Pt7AlGe2 (I4/mmm)

The starting structure is a guess, made by putting other elements into another crystal's structure, and relaxing or resizing it with learned potentials.

Method
r2SCAN: meta-GGA DFT (our DFT code), gave the structure
HSE06: hybrid DFT (our DFT code), at the r2SCAN geometry
PBEsol: plane-wave DFT (our DFT code), relaxed for itself
MACE-MPA-0: machine-learned potential, relaxed for itself

Computing times, on virtual CPUs of a shared AMD EPYC server
Method | k-points | One run
r2SCAN (our DFT code) | 7×7×7 | 69 s on 1 CPU
r2SCAN (VASP) | 7×7×7 | not given
PBEsol (our DFT code) | 7×7×7 | 46 s on 1 CPU
r2SCAN+D3(BJ)-ATM (our DFT code) | 7×7×7 | 40 s on 1 CPU
HSE06 (our DFT code) | 7×7×7 | 48 s on 12 CPUs
MACE-MPA-0 | n/a | under 1 s on 1 CPU
One run is the wall time to compute the 10-atom cell from scratch, at fixed geometry with those k-points, plus any analysis of its bands, orbitals and charges, which differs between methods.

HSE06 tends to make a metal's bands too wide and its moments too large, so a GGA is often nearer to measurement. The density of states is a broadened average over interpolated bands, and can be 20% or more from the value at the Fermi level itself.

Properties
Property | r2SCAN | HSE06 | PBEsol | MACE-MPA-0
Formation energy (eV/atom) | −0.534 | n/a | −0.508 | −0.529
Volume per atom (Å³) | 15.85 | n/a | 15.66 | 16.13
Bulk modulus (GPa) | n/a | n/a | 220 | 196
Density of states at E_F (states/eV per atom) | 0.42 | 0.33 | 0.45 | n/a
Shear modulus (GPa) | n/a | n/a | 62 | 60
Debye temperature from elasticity (K) | n/a | n/a | 261 | 257
Highest phonon at Γ (cm⁻¹) | n/a | n/a | 255 | 243

It has no band gap in r2SCAN, and the states at the Fermi level are mainly Pt d. It has none in HSE06 either.

Stability
At 0 K, PBEsol finds no imaginary vibration at the zone centre, though MACE-MPA-0 finds a vibration that is very soft or unstable.

Structure
data_Pt7AlGe2
_symmetry_space_group_name_H-M 'I4/mmm'
_symmetry_Int_Tables_number 139
_cell_length_a 3.985
_cell_length_b 3.985
_cell_length_c 19.957
_cell_angle_alpha 90
_cell_angle_beta 90
_cell_angle_gamma 90
loop_
_atom_site_label
_atom_site_fract_x
_atom_site_fract_y
_atom_site_fract_z
Al1 0 0 0.5
Ge1 0 0 0.1721
Pt1 0 0 0
Pt2 0 0.5 0.25
Pt3 0 0.5 0.0957